Relaxed structures from a DFT study of the aqueous equilibrium [TeO(OH)2(H2O)2] + HF ⇌ [TeF(OH)3(H2O)] + H2O

They can include metastable forms and fragments. Learned potentials proposed many of the starting structures.

A dissolved species (1 F, 3 H, 3 O and 1 Te atoms, singlet), relaxed in B3LYP-D4 in a continuum of water:
8
pbc="F F F"
Te 0.606 -0.509 -0.496
F -0.787 -1.915 -1.137
O -0.202 -0.868 1.255
O 1.545 1.023 0.412
O -0.765 0.707 -1.205
H -0.856 -1.586 1.162
H 0.975 1.513 1.033
H -0.516 1.633 -1.024

A dissolved species (1 F, 5 H, 4 O and 1 Te atoms, singlet), relaxed in B3LYP-D4 in a continuum of water:
11
pbc="F F F"
Te -0.164 0.235 -0.877
F -1.861 0.962 -1.848
O -0.768 -2.017 0.58
O 1.532 0.192 0.264
O -1.12 1.009 0.658
O 0.581 1.932 -1.548
H 1.651 -0.698 0.637
H -0.613 -1.876 1.528
H 1.476 2.06 -1.181
H -0.554 0.936 1.449
H -0.16 -2.734 0.337

A dissolved species (1 F, 7 H, 5 O and 1 Te atoms, singlet), relaxed in B3LYP-D4 in a continuum of water:
14
pbc="F F F"
Te -0.081 0.553 0.5
F -0.05 2.268 1.717
O -1.607 0.855 -1.85
O 0.791 -0.2 2.101
O 2.572 0.193 -0.498
O -1.911 0.452 1.245
O -0.262 -1.411 -0.051
H -1.045 0.685 -2.622
H 2.563 -0.713 -0.847
H -2.304 0.182 -1.907
H -2.315 -0.393 0.976
H -0.452 -1.461 -1.003
H 0.952 -1.15 1.957
H 3.148 0.141 0.282

A dissolved species (1 F, 1 H, 2 O and 1 Te atoms, singlet), relaxed in B3LYP-D4 in a continuum of water:
5
pbc="F F F"
Te -0.596 -0.484 -0.647
F -1.269 1.36 -0.364
O -0.944 -1.127 1.018
O 1.275 0.084 -0.473
H 1.533 0.167 0.467

A dissolved species with 12 outer waters (1 F, 27 H, 15 O and 1 Te atoms, singlet), relaxed in B3LYP-D4 in a continuum of water:
44
pbc="F F F"
Te 1.474 -1.29 1.585
F 0.776 -3.114 0.853
O -0.199 -1.226 2.605
O 1.766 0.653 2.196
O 0.693 -0.67 -0.095
H -0.942 -1.795 2.217
H 0.963 1.196 2.106
H 1.03 0.232 -0.415
O 1.51 1.576 -1.161
H 2.275 1.878 -0.624
H 0.786 2.249 -1.066
O -0.627 3.213 -0.959
H -0.531 3.948 -0.335
H -1.322 2.622 -0.561
O 3.723 -0.989 -0.075
H 3.859 -0.021 0.037
H 3.369 -1.091 -0.973
O -2.351 -2.421 1.629
H -2.308 -2.036 0.721
H -3.015 -1.864 2.098
O -1.929 -1.063 -0.735
H -1.895 -1.463 -1.636
H -0.981 -0.939 -0.495
O -1.428 -2.247 -3.196
H -1.612 -1.692 -3.968
H -0.45 -2.166 -3.048
O 2.215 0.405 -3.537
H 1.712 0.791 -4.269
H 1.95 0.924 -2.738
O -2.492 1.541 0.098
H -2.379 0.648 -0.3
H -2.231 1.418 1.038
O -1.749 1.016 2.734
H -1.085 0.282 2.739
H -1.448 1.659 3.392
O -3.971 -0.613 3.009
H -3.265 0.074 2.97
H -4.695 -0.26 2.47
O 3.632 1.713 0.569
H 3.022 1.434 1.301
H 4.262 2.343 0.949
O 1.228 -1.992 -2.526
H 1.585 -1.197 -2.989
H 1.075 -1.666 -1.614

A dissolved species with 12 outer waters (1 F, 29 H, 16 O and 1 Te atoms, singlet), relaxed in B3LYP-D4 in a continuum of water:
47
pbc="F F F"
Te 0.33 -1.519 -1.72
F -1.325 -0.856 -2.905
O -0.672 -2.599 0.503
O 2.06 -1.644 -0.632
O -0.118 0.133 -0.758
O 1.343 -0.577 -3.122
H 2.074 -2.528 -0.184
H -0.641 -2.016 1.301
H 2.274 -0.36 -2.819
H 0.465 0.235 0.033
H -1.628 -2.813 0.342
O -2 1.131 2.781
H -2.24 1.195 1.827
H -1.405 1.9 2.949
O -0.388 -1.007 2.717
H -1.015 -0.233 2.803
H -0.368 -1.439 3.584
O 3.714 0.108 -2.02
H 3.442 1.022 -1.755
H 3.415 -0.475 -1.293
O -2.538 1.115 0.05
H -1.669 0.794 -0.293
H -2.654 1.997 -0.335
O 1.698 0.173 1.407
H 2.036 -0.514 0.789
H 1.052 -0.29 1.992
O -3.68 -0.871 -1.582
H -2.881 -0.9 -2.156
H -3.468 -0.14 -0.961
O 1.623 -4.085 0.594
H 0.708 -3.726 0.674
H 1.94 -4.182 1.505
O 1.19 2.791 0.836
H 1.405 1.852 1.056
H 0.391 2.729 0.29
O -3.262 -3.117 -0.106
H -3.864 -3.108 0.653
H -3.488 -2.302 -0.629
O -0.2 3.202 3.232
H -0.59 4.089 3.249
H 0.335 3.173 2.405
O 0.744 2.138 -3.416
H -0.129 2.334 -3.043
H 0.831 1.161 -3.345
O 2.78 2.672 -1.571
H 2.043 2.577 -2.219
H 2.329 2.781 -0.708

A dissolved species with 12 outer waters (1 F, 31 H, 17 O and 1 Te atoms, singlet), relaxed in B3LYP-D4 in a continuum of water:
50
pbc="F F F"
Te 0.025 0.494 -0.358
F 0.212 2.344 0.721
O -1.209 0.922 -2.809
O 0.601 -0.239 1.387
O 2.611 -0.407 -0.933
O -1.837 0.731 0.242
O -0.398 -1.452 -0.89
H -0.813 0.15 -3.274
H 2.648 -1.229 -0.411
H -2.174 0.718 -2.731
H -2.402 -0.011 -0.093
H -0.258 -1.542 -1.866
H 0.994 -1.139 1.267
H 3.182 0.255 -0.459
O -3.796 -2.031 2.052
H -3.431 -1.188 2.428
H -3.29 -2.738 2.479
O 1 2.67 3.263
H 0.691 2.602 2.329
H 0.557 1.913 3.701
O -3.853 0.194 -2.552
H -4.4 0.904 -2.182
H -3.737 -0.45 -1.816
O 2.673 -0.738 -3.626
H 2.751 -0.629 -2.644
H 3.304 -1.436 -3.857
O -3.131 -1.592 -0.574
H -2.176 -1.805 -0.682
H -3.377 -1.849 0.35
O -2.807 0.403 2.845
H -2.001 0.304 3.398
H -2.443 0.629 1.961
O 3.52 1.659 2.97
H 2.609 2.031 3.106
H 3.485 0.769 3.354
O 4.021 1.521 0.296
H 4.984 1.471 0.203
H 3.856 1.559 1.275
O 0.053 -1.382 -3.619
H -0.203 -2.029 -4.292
H 1.027 -1.223 -3.729
O 1.573 -2.68 0.54
H 0.8 -2.554 -0.059
H 1.433 -3.522 0.998
O -0.056 3.423 -2.768
H -0.234 3.868 -3.61
H -0.496 2.546 -2.85
O -0.253 0.237 3.933
H 0.089 -0.432 4.545
H 0.076 -0.022 3.038

A dissolved species with 12 outer waters (1 F, 31 H, 17 O and 1 Te atoms, singlet), relaxed in B3LYP-D4 in a continuum of water:
50
pbc="F F F"
Te -0.653 0.214 0.408
F -2.328 0.802 -0.808
O -1.866 -1.537 2.023
O 0.953 0.168 1.707
O -1.533 1.46 1.662
O 0.19 1.716 -0.566
H 1.347 -0.742 1.681
H -1.739 -1.381 2.99
H 1.138 1.838 -0.297
H -1.095 1.452 2.549
H -1.382 -2.369 1.812
O 1.23 -1.226 -1.149
H 1.782 -1.593 -0.431
H 1.816 -0.696 -1.741
O 2.638 0.314 -2.953
H 1.851 0.86 -3.2
H 3.254 0.936 -2.537
O -0.754 -3.1 -1.471
H -0.036 -2.428 -1.509
H -0.486 -3.811 -2.097
O 0.214 1.507 -3.298
H 0.128 1.562 -2.318
H -0.169 2.358 -3.61
O -1.573 -0.952 4.713
H -0.973 -0.177 4.61
H -1.059 -1.606 5.209
O 1.963 -2.338 1.325
H 2.671 -2.764 1.83
H 1.19 -2.956 1.343
O -0.388 -3.691 1.122
H -0.561 -3.588 0.144
H -0.555 -4.621 1.334
O -0.028 1.174 3.968
H 0.565 0.796 3.269
H 0.461 1.89 4.399
O -1.712 4.138 0.921
H -0.81 4.487 0.862
H -1.599 3.197 1.19
O 2.717 1.858 0.485
H 3.355 1.353 -0.042
H 2.281 1.191 1.068
O -0.056 -5.183 -3.192
H -0.164 -4.951 -4.128
H 0.879 -5.428 -3.111
O -1.159 3.885 -3.802
H -0.629 4.678 -3.627
H -1.705 3.756 -2.982
O -2.682 3.362 -1.592
H -2.346 3.781 -0.767
H -2.586 2.402 -1.396
